Relaxed structures: amorphous Sn71Zn15In14 oxide

A learned potential made each cell by melting and quenching, and DFT then relaxed it at 0 K.

A cell of the glass, with its volume free (In6O66Sn26Zn5), relaxed in r2SCAN+rVV10:
103
Lattice="10.8937 0 0 0 10.8937 0 0 0 10.8937" pbc="T T T"
O 3.371 4.99 0.03
O 9.619 2.706 0.136
O 5.047 9.722 0.22
O 7.041 0.589 0.296
O 2.591 2.377 0.346
O 0.115 5.23 0.335
Sn 3.071 9.368 0.408
Zn 8.987 7.131 0.526
Zn 6.697 8.748 0.72
O 0.369 0.734 1.036
O 1.148 9.026 1.031
Sn 8.017 2.151 1.253
Sn 5.272 0.506 1.354
Sn 9.975 10.114 1.545
O 3.297 7.593 1.601
O 8.483 8.792 1.595
O 5.238 4.623 1.721
O 3.31 0.045 1.886
O 6.382 7.152 1.85
Sn 1.93 1.544 2.064
O 1.081 3.465 2.114
Sn 10.31 4.672 2.133
O 6.138 2.1 2.276
O 9.166 6.259 2.273
O 8.796 0.646 2.546
Sn 4.673 6.452 2.515
Sn 1.347 7.803 2.545
O 8.875 3.337 2.638
O 1.06 5.906 2.862
O 5.752 10.155 2.887
O 3.258 2.71 3.212
O 10.756 9.185 3.18
Sn 5.134 3.472 3.427
In 7.601 6.742 3.581
O 0.914 1.172 3.795
Zn 7.408 10.38 3.825
O 3.77 5.21 3.859
Sn 1.979 4.249 3.961
O 6.565 4.78 3.956
In 9.821 2.008 4.092
O 2.51 8.295 4.056
O 10.766 4.102 4.261
O 5.324 7.428 4.303
In 4.352 9.476 4.4
O 8.092 8.562 4.693
Sn 9.987 9.249 5.017
O 8.924 0.089 5.093
O 5.637 2.537 5.125
O 3.525 0.422 5.177
O 10.758 7.397 5.159
O 8.374 5.746 5.355
O 8.519 2.785 5.561
Sn 10.276 5.493 5.631
O 1.599 5.643 5.59
O 6.014 10.289 5.566
Sn 1.618 0.973 5.736
O 2.174 3.1 5.758
Sn 7.078 4.109 5.89
Sn 1.794 7.755 5.904
O 0.883 9.78 5.87
O 10.69 1.644 6.2
Sn 4.821 6.684 6.163
Sn 5.139 1.026 6.333
O 3.679 8.417 6.302
O 5.338 4.846 6.425
Zn 7.155 9.014 6.506
Sn 8.821 1.195 6.874
O 6.846 1.767 7.265
Sn 2.076 4.412 7.332
O 6.281 7.488 7.28
O 10.76 4.864 7.439
O 3.299 6.081 7.38
O 2.252 0.64 7.591
O 0.999 7.753 7.745
O 8.119 10.239 7.7
O 7.716 4.602 7.799
O 9.124 7.459 7.807
O 4.745 0.685 8.274
In 1.723 9.638 8.392
O 3.418 3.425 8.502
Sn 7.369 6.431 8.642
O 10.724 10.505 8.556
O 8.968 1.868 8.746
Sn 10.66 6.421 8.892
O 1.557 5.404 9.148
Sn 9.173 9.189 9.088
Sn 3.097 1.587 9.245
In 6.584 1.314 9.278
O 0.99 2.574 9.295
Zn 8.683 3.758 9.404
In 3.578 6.433 9.406
O 5.62 5.751 9.648
O 2.995 8.336 9.595
Sn 10.543 1.2 9.941
O 8.901 5.684 9.859
O 7.542 8.122 9.892
O 2.349 10.815 10.082
O 10.402 7.943 10.18
O 4.845 1.978 10.513
O 7.068 3.291 10.559
O 9.302 10.582 10.601
Sn 1.578 4.017 10.734
Sn 5.185 4.041 10.711

A cell of the glass, with its volume free (In4O64Sn26Zn6), relaxed in r2SCAN+rVV10:
100
Lattice="10.929 0 0 0 10.929 0 0 0 10.929" pbc="T T T"
Sn 4.245 2.64 0.128
In 0.816 6.439 0.263
O 0.713 8.564 0.351
O 3.028 9.88 0.376
O 7.374 6.954 0.584
O 6.873 10.029 0.554
O 9.108 0.382 0.655
Sn 4.937 9.913 0.882
O 2.525 3.245 0.953
Sn 6.054 5.527 1.239
O 4.889 1.032 1.271
O 10.8 2.58 1.393
O 10.107 5.818 1.603
O 5.203 3.694 1.713
O 2.236 6.592 1.765
O 9.466 8.887 1.845
O 7.775 2.371 1.933
Sn 9.248 4.001 1.937
In 2.134 8.877 1.939
Zn 7.845 10.133 2.245
O 4.854 6.565 2.331
Sn 8.564 7.108 2.281
O 7.671 5.189 2.517
O 0.76 10.542 2.532
Sn 5.94 2.069 2.697
O 4.338 9.439 2.798
Sn 10.775 1.353 2.963
O 7.11 8.335 3.053
O 9.313 0.033 3.515
O 6.53 0.279 3.552
O 1.238 8.125 3.623
O 9.682 2.982 3.715
Sn 2.071 6.204 3.69
Sn 10.545 9.237 3.724
Sn 5.354 7.726 3.834
O 4.501 1.867 4.07
O 9.501 7.513 4.122
O 1.3 1.818 4.228
O 0.454 5.264 4.311
Zn 2.916 2.915 4.594
O 3.294 4.747 4.556
Sn 4.71 10.805 4.61
O 3.473 7.287 4.694
Zn 8.043 0.245 4.899
O 5.91 6.42 5.297
O 2.904 10.471 5.261
O 8.384 5.014 5.405
O 5.462 9.052 5.36
Sn 10.151 6.163 5.6
O 10.924 10.02 5.567
Sn 9.274 3.21 5.712
O 7.758 1.962 5.846
Sn 1.371 0.592 5.866
Sn 4.012 5.921 6.14
O 5.347 0.247 6.538
O 10.52 1.725 6.459
O 2.553 2.314 6.529
O 0.487 7.39 6.547
O 8.244 10.249 6.535
Sn 7.191 6.101 6.843
O 8.86 7.2 6.846
O 10.463 4.406 6.858
O 2.37 5.318 7.189
Zn 1.332 3.699 7.308
O 5.423 5.018 7.264
In 9.969 8.967 7.263
Sn 5.143 9.142 7.419
Sn 7.186 0.727 7.517
O 3.822 7.515 7.563
O 5.925 2.233 7.843
O 1.346 0.407 7.888
In 3.933 1.524 7.929
Sn 1.563 6.889 8.19
O 6.42 7.574 8.158
O 7.79 4.764 8.32
Sn 10.47 1.184 8.409
O 3.8 10.308 8.404
O 1.042 8.79 8.614
O 6.511 10.12 8.724
O 8.524 1.766 8.814
O 9.727 10.341 8.816
Sn 5.992 3.947 8.863
O 0.376 2.897 9.142
Zn 9.542 4.725 9.138
O 4.031 3.393 9.197
O 0.071 5.896 9.319
Zn 4.352 6.806 9.547
Sn 2.138 10.197 9.493
O 2.524 6.623 9.909
O 9.013 8.242 9.909
O 2.932 1.277 10
Sn 7.071 8.451 9.979
O 5.487 5.355 10.27
O 0.569 0.335 10.443
O 6.272 2.563 10.417
O 5.119 8.353 10.485
Sn 8.083 1.894 10.836
Sn 1.25 2.222 10.826
Sn 10.06 9.678 10.825
O 8.902 3.749 10.853

A cell of the glass, with its volume free (In6O64Sn25Zn5), relaxed in r2SCAN+rVV10:
100
Lattice="10.8308 0 0 0 10.8308 0 0 0 10.8308" pbc="T T T"
O 7.145 0.181 0.165
O 6.439 4.775 0.395
O 4.071 6.144 0.428
O 9.654 3.732 0.73
Sn 5.203 0.555 0.798
O 2.727 3.951 0.822
O 6.783 7.66 0.774
Zn 2.375 10.11 0.751
In 4.697 8.092 0.926
O 3.316 1.214 0.994
Sn 7.977 9.424 1.046
O 9.88 10.523 0.977
In 7.67 3.006 1.065
O 0.869 2.301 1.506
Sn 4.592 4.225 1.471
O 5.723 2.411 1.658
O 9.377 6.585 1.701
Zn 1.214 7.317 1.801
O 2.835 8.613 1.887
Sn 7.41 6.268 2.043
O 5.768 9.776 2.044
O 8.393 1.488 2.274
Sn 10.351 1.083 2.401
Sn 10.074 4.735 2.389
O 1.362 0.028 2.618
Sn 2.414 1.896 2.717
O 5.46 5.474 2.726
O 8.025 4.501 2.782
O 1.017 5.548 2.752
O 8.236 9.134 2.99
O 3.836 3.255 3.249
O 0.814 8.339 3.538
O 10.21 3.046 3.6
O 3.706 0.55 3.661
O 6.932 7.116 3.841
Sn 2.519 9.601 3.774
Zn 7.985 1.36 4.097
O 9.815 0.111 4.206
Sn 9.78 8.818 4.223
In 6.229 9.217 4.186
Sn 4.998 1.978 4.376
O 4.061 8.468 4.388
O 6.324 0.526 4.451
Zn 0.918 6.397 4.456
O 1.578 1.998 4.587
Sn 6.114 5.446 4.648
O 9.695 6.882 4.705
O 6.364 3.385 4.912
Sn 10.801 2.882 5.536
O 0.118 4.898 5.688
O 2.154 10.129 5.704
O 8.786 2.038 5.786
O 4.525 5.589 5.758
O 7.921 9.649 5.906
O 7.652 5.264 5.977
O 2.04 6.836 5.967
O 4.068 2.254 6.122
O 5.902 8.086 6.064
O 10.452 9.14 6.108
Sn 4.011 7.44 6.203
Sn 9.451 0.047 6.393
Sn 2.294 1.202 6.369
Sn 9.412 6.075 6.521
O 0.238 1.157 6.73
Sn 7.47 3.38 6.738
O 1.606 3.201 6.864
In 1.316 8.579 7.181
O 6.471 1.758 7.354
Sn 1.557 5.106 7.358
O 9.289 3.983 7.518
Sn 7.058 8.565 7.575
O 3.36 8.626 7.652
O 0.141 6.53 7.758
O 8.586 7.378 7.776
O 3.254 0.889 8.126
Sn 4.62 2.517 8.144
O 6.082 4.185 8.121
O 8.912 0.12 8.364
O 2.95 6.013 8.404
O 6.153 10.085 8.406
Zn 4.144 10.031 8.685
O 5.976 7.278 8.807
O 0.248 8.998 8.867
Sn 7.16 0.881 9.077
O 3.286 3.454 9.237
O 0.816 4.422 9.326
Sn 6.734 5.611 9.412
Sn 9.761 3.643 9.53
O 10.702 1.863 9.601
In 10.075 7.238 9.647
O 8.725 5.504 9.685
O 5.365 1.56 9.791
O 7.979 2.619 9.777
Sn 10.411 10.618 9.821
O 1.527 0.071 10.167
Sn 2.444 5.427 10.247
O 8.871 8.874 10.196
In 1.918 2.16 10.262
O 4.276 9.797 10.616
O 1.035 6.801 10.803

A cell of the glass, with its volume free (In4O64Sn26Zn6), relaxed in r2SCAN+rVV10:
100
Lattice="10.887 0 0 0 10.887 0 0 0 10.887" pbc="T T T"
O 2.655 2.676 0.458
O 7.309 7.274 0.454
O 3.967 7.532 0.547
O 10.54 1.295 0.619
O 9.008 9.578 0.58
Sn 4.088 1.137 0.77
O 8.444 4.752 0.796
Sn 9.235 2.843 0.965
O 10.482 6.51 0.965
O 5.618 4.8 1.122
In 3.573 4.511 1.42
Sn 5.22 8.839 1.353
O 1.287 9.002 1.557
Zn 1.148 1.774 1.675
Zn 1.237 7.135 1.749
O 5.089 10.763 1.905
O 2.528 0.494 2.208
O 7.574 2.544 2.21
O 4.561 2.57 2.382
O 2.016 5.47 2.436
Sn 8.468 9.308 2.42
O 10.235 3.806 2.526
Sn 9.321 5.751 2.454
Sn 6.206 4.013 2.849
O 6.592 8.783 2.843
O 8.795 0.253 2.983
O 3.912 8.373 2.96
O 9.4 7.724 3.118
O 7.509 5.544 3.28
Sn 2.056 9.56 3.312
O 1.792 2.587 3.379
O 4.549 5.104 3.405
Sn 3.542 1.469 3.797
Sn 0.951 4.292 3.859
O 1.574 7.656 3.909
Sn 7.706 1.509 4.048
Sn 3.359 6.603 4.005
O 0.15 9.82 4.169
O 10.386 5.607 4.284
Zn 5.133 9.311 4.392
O 3.385 10.487 4.545
O 5.749 0.85 4.557
O 6.87 3.317 4.658
O 9.629 2.117 4.845
In 10.487 7.728 4.979
O 2.336 5.201 5.051
In 7.629 5.35 5.333
O 8.229 0.067 5.522
Sn 10.288 0.199 5.518
O 4.167 7.645 5.457
O 3.635 2.331 5.62
O 8.601 7.163 5.888
O 6.259 9.005 5.967
O 1.219 0.596 6.101
O 0.893 3.495 6.237
Sn 5.255 1.32 6.448
Sn 9.889 3.049 6.624
O 6.025 5.688 6.663
O 0.768 7.366 6.734
O 9.933 9.395 6.726
O 8.837 4.596 6.82
In 1.682 5.501 6.958
Sn 2.192 1.919 7.131
Sn 5.34 7.56 7.064
Sn 7.81 9.738 7.053
O 6.014 2.871 7.357
O 9.651 1.316 7.484
O 3.735 0.638 7.637
O 3.538 6.071 7.723
Zn 8.563 6.575 7.694
O 6.314 0.15 7.763
Sn 4.979 4.513 8.03
O 3.084 3.511 8.146
O 7.224 8.106 8.189
Sn 0.279 8.577 8.223
O 4.221 8.644 8.363
O 0.59 5.099 8.68
O 0.959 2.049 8.821
O 8.61 10.268 8.921
Sn 4.787 10.461 9.098
Zn 6.795 2.208 9.23
O 8.33 5.419 9.218
O 5.431 6.338 9.212
O 9.725 7.566 9.204
O 0.508 10.255 9.276
Sn 10.044 0.84 9.466
O 1.685 7.889 9.542
O 5.97 3.904 9.646
Sn 3.506 7.026 9.594
Sn 1.701 3.673 9.772
O 8.556 2.132 10.029
O 5.281 1.311 10.07
Sn 10.096 5.648 10.102
Sn 7.931 8.712 10.068
O 2.84 5.228 10.446
O 6.043 9.472 10.431
Sn 6.786 5.504 10.549
O 3.306 10.541 10.477
Zn 1.681 9.575 10.716
O 10.819 3.872 10.785

A cell of the glass, with its volume free (In6O66Sn26Zn5), relaxed in r2SCAN+rVV10:
103
Lattice="11.0437 0 0 0 11.0437 0 0 0 11.0437" pbc="T T T"
O 7.472 4.602 0.025
Sn 9.469 3.44 0.185
Sn 2.517 5.973 0.188
O 3.732 1.468 0.325
O 2.185 4.035 0.324
O 1.276 9.714 0.277
Sn 5.374 0.205 0.644
O 9.774 10.708 0.645
Zn 5.933 3.481 0.705
Sn 4.92 8.11 0.847
O 0.841 6.494 1.13
Sn 0.019 8.293 1.111
O 7.191 10.323 1.103
O 1.444 1.152 1.36
O 9.688 4.77 1.551
O 4.241 9.908 1.584
Zn 7.758 5.496 1.704
O 9.091 8.439 1.705
Sn 8.362 0.821 1.795
Sn 2.809 2.69 1.757
O 3.35 7.145 1.891
O 6.448 7.355 1.879
O 6.349 1.64 1.956
O 9.896 2.12 1.964
In 2.194 10.365 2.068
O 4.539 3.684 2.174
Zn 0.243 5.107 2.487
O 0.841 8.772 2.835
O 1.327 3.431 2.872
O 8.724 6.369 3.113
O 7.094 4.045 3.226
O 3.695 1.413 3.319
Sn 7.78 8.102 3.28
Sn 11.028 2.173 3.618
Sn 2.327 7.59 3.635
O 8.703 0.574 3.724
Sn 5.525 2.725 3.692
O 1.006 0.343 3.824
O 3.081 9.474 3.79
O 0.954 6.212 3.957
O 6.436 9.475 3.985
O 10.19 3.975 4.358
Sn 8.339 5.005 4.515
O 9.036 9.132 4.67
Sn 2.866 0.154 4.801
O 6.18 1.26 5.126
O 7.148 6.937 5.097
Sn 7.57 10.76 5.157
O 3.532 7.281 5.265
O 5.034 3.832 5.35
O 2.005 4.133 5.4
In 5.395 8.331 5.523
O 10.921 1.687 5.579
O 9.627 6.132 5.647
In 10.665 10.538 5.612
Sn 0.381 5.182 5.653
O 7.971 3.636 5.941
O 4.38 10.275 5.945
O 3.264 1.658 6.08
O 1.639 10.404 6.241
Sn 8.804 7.837 6.329
O 8.864 0.499 6.494
Sn 3.387 3.637 6.614
O 7.207 9.094 6.645
Sn 9.477 2.528 6.679
Sn 4.994 0.92 6.819
Zn 6.36 4.072 6.888
O 1.126 6.626 6.872
O 10.395 8.93 6.959
O 10.81 3.968 7.241
Sn 3.027 7.123 7.273
O 3.851 5.356 7.606
O 4.848 7.966 7.576
O 6.455 0.159 7.826
O 5.085 2.749 7.755
O 9.129 6.972 8.13
Sn 2.15 10.476 8.132
O 6.677 5.397 8.236
O 8.542 2.581 8.427
O 2.478 3.049 8.451
In 0.109 7.611 8.531
O 2.137 8.538 8.482
O 3.763 0.457 8.586
In 6.298 9.113 8.6
O 0.562 0.187 8.939
In 0.759 4.076 9.129
Sn 7.635 1.06 9.193
Zn 5.019 5.537 9.192
O 8.142 10.186 9.345
Sn 4.045 2.343 9.544
Sn 8.147 5.856 9.455
O 1.522 6.048 9.45
O 9.831 4.836 9.783
O 7.291 7.618 10.132
O 5.902 1.438 10.153
O 11.005 2.476 10.333
O 4.741 4.011 10.325
O 10.182 8.159 10.354
O 5.338 9.517 10.416
O 4.213 6.801 10.499
Sn 0.327 0.541 10.865
O 8.293 1.821 11.013
Sn 8.448 9.118 10.962

A cell of the glass, with its volume free (In4O64Sn26Zn6), relaxed in r2SCAN+rVV10:
100
Lattice="10.902 0 0 0 10.902 0 0 0 10.902" pbc="T T T"
O 5.738 0.448 0.045
O 3.176 0.696 0.159
O 2.559 3.293 0.25
O 10.515 3.262 0.272
O 1.406 9.297 0.523
Sn 9.96 5.444 0.691
O 9.05 7.369 0.707
O 6.392 4.856 0.941
In 5.267 6.599 0.867
Sn 2.2 7.49 0.924
Zn 4.282 10.202 0.948
O 3.285 5.794 1.077
O 4.092 8.313 1.187
O 8.524 10.806 1.337
O 0.702 1.062 1.599
O 5.169 2.337 1.708
Sn 1.238 3.036 1.69
Sn 7.895 8.858 1.661
Sn 6.717 0.909 1.845
O 8.106 2.326 2.111
O 0.473 4.898 2.189
O 6.241 9.935 2.323
Zn 7.054 3.945 2.441
O 6.455 7.415 2.416
Sn 9.712 1.043 2.549
O 8.836 5.036 2.532
Sn 1.603 10.236 2.515
O 3.581 10.396 2.792
O 1.66 8.107 2.888
O 10.578 10.1 2.98
O 2.618 2.799 3.24
O 10.782 2.664 3.393
O 8.732 8.412 3.396
In 4.882 8.793 3.5
Sn 4.528 2.578 3.688
In 7.896 6.557 3.687
O 6 1.212 3.816
O 5.613 4.221 3.908
Sn 10.338 4.635 3.998
O 8.731 0.508 4.245
O 3.876 7.039 4.164
O 1.627 0.175 4.463
Zn 1.384 2.032 4.603
Sn 9.633 9.641 4.741
O 1.15 5.512 4.774
Sn 2 7.443 4.81
O 9.275 5.959 5.12
O 6.599 6.577 5.219
In 4.828 5.645 5.422
O 5.919 9.527 5.378
O 0.347 8.493 5.532
O 9.583 3.53 5.565
Sn 6.078 0.583 5.747
O 4.407 1.835 5.685
Zn 9.474 1.642 5.802
O 2.988 9.023 5.936
O 8.624 8.661 6.101
O 1.377 2.965 6.235
O 10.416 0.014 6.27
O 7.568 1.786 6.277
Sn 1.406 10.225 6.298
O 3.548 4.405 6.354
Sn 6.797 7.983 6.601
Sn 1.43 4.942 6.76
O 2.21 6.775 6.788
Sn 8.88 4.809 7.011
O 4.977 7.203 7.125
Zn 10.033 7.616 7.108
Sn 3.181 2.609 7.178
O 2.358 0.746 7.308
O 10.622 5.683 7.473
O 8.079 6.596 7.654
O 7.074 4.107 7.814
O 6.065 0.579 7.876
Sn 3.348 8.058 7.907
O 9.422 2.965 8.176
Sn 7.448 2.087 8.268
O 7.162 8.906 8.293
O 1.7 9.348 8.324
O 2.004 4.058 8.505
O 3.893 1.829 8.862
O 9.895 8.261 8.976
O 4.23 9.645 9.038
Sn 2.629 0.14 9.23
O 8.511 0.81 9.44
Sn 6.198 10.164 9.403
O 0.596 0.503 9.576
O 3.017 7.041 9.633
Sn 8.174 7.456 9.608
Sn 10.155 1.919 9.711
O 4.557 4.325 9.839
Sn 6.639 4.691 9.83
O 6.273 6.652 9.846
Zn 0.21 9.369 9.831
O 6.545 2.683 10.015
O 8.691 5.297 10.013
Sn 2.662 5.084 10.11
Sn 4.468 2.406 10.699
O 7.143 8.938 10.729
O 0.846 6.151 10.827
